Relaxed structures: P63/mmc InGaO3(0001) on Pnnm FeP2(001)

6 cells of InGaO3(0001) on 2 of FeP2(001), with [01-10] along [010]; the film is strained by −1.3% and −2.3% in the plane and +1.7% along its normal. The learned potential PET-MAD placed the film on the substrate, for up to three pairs of terminations. DFT then relaxed up to 6 Å on each side of the interface, with the rest of the substrate held and the rest of the film rigid, and the same atoms of each slab alone.

The interface (34 Fe, 18 Ga, 18 In, 54 O and 68 P atoms), relaxed in r2SCAN+rVV10:
192
Lattice="0 5.6211 0 -9.8365 0 0 0 0 56" pbc="T T F"
Fe -9.833 0.001 6.986
Fe -4.915 0.001 6.986
P -9.035 2.02 6.974
P -4.117 2.02 6.974
P -5.71 3.601 6.97
P -0.792 3.601 6.97
P -6.534 0.743 8.172
P -1.616 0.743 8.172
Fe -7.375 2.813 8.197
Fe -2.457 2.813 8.197
P -8.213 4.885 8.168
P -3.294 4.885 8.168
Fe -9.834 0.002 9.598
Fe -4.915 0.002 9.598
P -8.996 2.074 9.575
P -4.078 2.074 9.575
P -5.756 3.555 9.575
P -0.838 3.555 9.575
P -6.535 0.731 10.915
P -1.617 0.731 10.915
Fe -7.377 2.811 10.917
Fe -2.459 2.811 10.917
P -8.218 4.89 10.914
P -3.299 4.89 10.914
Fe -4.918 0 12.259
Fe 0 0 12.259
P -8.996 2.076 12.259
P -4.078 2.076 12.259
P -5.758 3.545 12.259
P -0.84 3.545 12.259
P -6.537 0.735 13.614
P -1.619 0.735 13.614
Fe -7.377 2.811 13.614
Fe -2.459 2.811 13.614
P -8.217 4.886 13.614
P -3.299 4.886 13.614
Fe -4.918 0 14.969
Fe 0 0 14.969
P -8.996 2.076 14.969
P -4.078 2.076 14.969
P -5.758 3.545 14.969
P -0.84 3.545 14.969
P -6.537 0.735 16.325
P -1.619 0.735 16.325
Fe -7.377 2.811 16.325
Fe -2.459 2.811 16.325
P -8.217 4.886 16.325
P -3.299 4.886 16.325
Fe -4.918 0 17.68
Fe 0 0 17.68
P -8.996 2.076 17.68
P -4.078 2.076 17.68
P -5.758 3.545 17.68
P -0.84 3.545 17.68
P -6.537 0.735 19.035
P -1.619 0.735 19.035
Fe -7.377 2.811 19.035
Fe -2.459 2.811 19.035
P -8.217 4.886 19.035
P -3.299 4.886 19.035
Fe -4.918 0 20.391
Fe 0 0 20.391
P -8.996 2.076 20.391
P -4.078 2.076 20.391
P -5.758 3.545 20.391
P -0.84 3.545 20.391
P -6.537 0.735 21.746
P -1.619 0.735 21.746
Fe -7.377 2.811 21.746
Fe -2.459 2.811 21.746
P -8.217 4.886 21.746
P -3.299 4.886 21.746
Fe -4.918 0 23.102
Fe 0 0 23.102
P -8.996 2.076 23.102
P -4.078 2.076 23.102
P -5.758 3.545 23.102
P -0.84 3.545 23.102
P -1.642 0.744 24.444
Fe -7.361 2.812 24.443
P -6.517 0.741 24.476
Fe -2.475 2.826 24.461
P -8.208 4.896 24.459
P -3.324 4.888 24.47
Fe -4.912 0.001 25.845
Fe -0.017 0.024 25.76
P -9.008 2.099 25.755
P -5.758 3.542 25.848
P -0.84 3.575 25.811
P -4.058 2.095 25.867
P -1.669 0.782 27.09
Fe -7.403 2.762 27.108
Fe -2.404 2.867 27.186
P -8.255 4.819 27.155
P -6.541 0.724 27.252
P -3.339 4.93 27.299
Fe -0.263 5.187 28.213
P -8.887 1.753 28.451
Fe -5.008 0.083 28.557
P -4.022 2.254 28.74
P -5.874 3.598 28.723
P -0.869 3.042 28.791
O -8.427 1.403 29.968
O -6.424 3.092 30.114
Ga -6.465 1.159 30.203
O -1.288 2.308 30.153
Ga -0.383 0.516 30.382
Ga -3.217 2.696 30.955
O -6.61 0.911 32.091
O -3.347 1.13 32.127
O -0.206 0.805 32.205
O -4.805 3.65 32.157
O -8.371 3.69 32.22
O -1.983 3.67 32.176
In -6.66 4.59 33.057
In -8.296 1.833 33.199
In -0.089 4.593 33.297
In -3.41 4.71 33.338
In -1.754 1.848 33.414
In -5.034 1.863 33.355
O -6.669 2.792 34.335
O -8.276 5.617 34.317
O -5.075 5.579 34.322
O -0.114 2.742 34.371
O -3.394 2.779 34.434
O -1.74 5.552 34.369
O -8.31 1.853 36.331
O -5.031 1.853 36.331
O -1.752 1.853 36.331
Ga -6.671 2.782 36.33
Ga -3.392 2.782 36.33
Ga -0.113 2.782 36.33
O -6.67 4.663 36.331
O -3.392 4.663 36.331
O -0.113 4.663 36.331
Ga -8.31 5.592 36.33
Ga -5.031 5.592 36.33
Ga -1.752 5.592 36.33
O -6.67 2.775 38.303
O -3.391 2.775 38.303
O -0.112 2.775 38.303
O -8.309 5.586 38.303
O -5.03 5.586 38.303
O -1.752 5.586 38.303
In -8.309 1.843 39.389
In -5.03 1.843 39.389
In -1.752 1.843 39.389
In -6.67 4.654 39.389
In -3.391 4.654 39.389
In -0.112 4.654 39.389
O -6.67 0.911 40.473
O -3.391 0.911 40.473
O -0.112 0.911 40.473
O -8.309 3.721 40.473
O -5.03 3.721 40.473
O -1.752 3.721 40.473
Ga -6.671 0.905 42.447
Ga -3.392 0.905 42.447
Ga -0.113 0.905 42.447
O -8.31 1.833 42.446
O -5.031 1.833 42.446
O -1.752 1.833 42.446
Ga -8.31 3.715 42.447
Ga -5.031 3.715 42.447
Ga -1.753 3.715 42.447
O -6.671 4.644 42.446
O -3.392 4.644 42.446
O -0.113 4.644 42.446
O -8.312 3.722 44.376
O -5.033 3.722 44.376
O -1.754 3.722 44.376
O -6.672 0.91 44.457
O -3.393 0.91 44.457
O -0.114 0.91 44.457
In -6.672 4.623 45.405
In -3.393 4.623 45.405
In -0.114 4.623 45.405
In -8.311 1.886 45.589
In -5.032 1.886 45.589
In -1.753 1.886 45.589
O -6.67 2.84 46.567
O -3.391 2.84 46.567
O -0.113 2.84 46.567
O -8.311 5.533 46.628
O -5.032 5.533 46.628
O -1.754 5.533 46.628
Ga -8.312 5.069 48.393
Ga -5.033 5.069 48.393
Ga -1.754 5.069 48.393
O -6.673 4.99 49.117
O -3.394 4.99 49.117
O -0.115 4.99 49.117

The strained slab of P63/mmc InGaO3(0001) alone (18 Ga, 18 In and 54 O atoms), relaxed in r2SCAN+rVV10:
90
Lattice="0 5.6211 0 -9.8365 0 0 0 0 33.6" pbc="T T F"
O -8.555 1.677 7.1
O -5.277 1.677 7.1
O -1.998 1.677 7.1
Ga -6.916 1.608 7.82
Ga -3.637 1.608 7.82
Ga -0.358 1.609 7.82
O -6.914 1.065 9.56
O -3.635 1.065 9.56
O -0.356 1.065 9.56
O -8.552 3.752 9.611
O -5.274 3.752 9.611
O -1.995 3.752 9.612
In -6.913 4.711 10.593
In -3.635 4.711 10.593
In -0.355 4.711 10.593
In -8.553 1.972 10.79
In -5.274 1.972 10.79
In -1.995 1.971 10.79
O -8.552 0.063 11.731
O -5.274 0.063 11.731
O -1.995 0.063 11.731
O -6.913 2.88 11.814
O -3.634 2.88 11.814
O -0.356 2.88 11.814
Ga -8.553 0.078 13.745
Ga -5.274 0.078 13.745
Ga -1.995 0.078 13.745
O -8.552 1.96 13.746
O -5.274 1.96 13.746
O -1.995 1.96 13.746
Ga -6.913 2.889 13.745
Ga -3.634 2.889 13.745
Ga -0.355 2.889 13.745
O -6.913 4.771 13.746
O -3.634 4.771 13.746
O -0.355 4.771 13.746
O -8.552 0.072 15.718
O -5.273 0.072 15.718
O -1.994 0.072 15.718
O -6.912 2.883 15.718
O -3.634 2.883 15.718
O -0.355 2.883 15.718
In -8.552 1.95 16.803
In -5.273 1.95 16.803
In -1.994 1.95 16.803
In -6.912 4.761 16.803
In -3.634 4.761 16.803
In -0.355 4.761 16.803
O -6.913 1.018 17.888
O -3.634 1.018 17.888
O -0.355 1.018 17.888
O -8.552 3.829 17.888
O -5.273 3.829 17.888
O -1.994 3.829 17.888
Ga -6.913 1.012 19.861
Ga -3.635 1.012 19.861
Ga -0.356 1.012 19.861
O -8.553 1.941 19.861
O -5.274 1.941 19.861
O -1.995 1.941 19.861
Ga -8.553 3.822 19.861
Ga -5.274 3.822 19.861
Ga -1.995 3.822 19.861
O -6.913 4.751 19.861
O -3.635 4.751 19.861
O -0.356 4.751 19.861
O -8.555 3.829 21.791
O -5.276 3.829 21.791
O -1.997 3.829 21.791
O -6.915 1.017 21.872
O -3.636 1.017 21.872
O -0.357 1.017 21.872
In -6.915 4.73 22.82
In -3.636 4.73 22.82
In -0.357 4.73 22.82
In -8.553 1.993 23.003
In -5.274 1.993 23.003
In -1.996 1.993 23.003
O -8.554 0.019 24.042
O -5.275 0.019 24.042
O -1.996 0.019 24.042
O -6.913 2.947 23.981
O -3.634 2.947 23.981
O -0.355 2.947 23.981
Ga -8.555 5.176 25.807
Ga -5.276 5.176 25.807
Ga -1.997 5.176 25.807
O -6.915 5.097 26.531
O -3.637 5.097 26.531
O -0.358 5.097 26.531
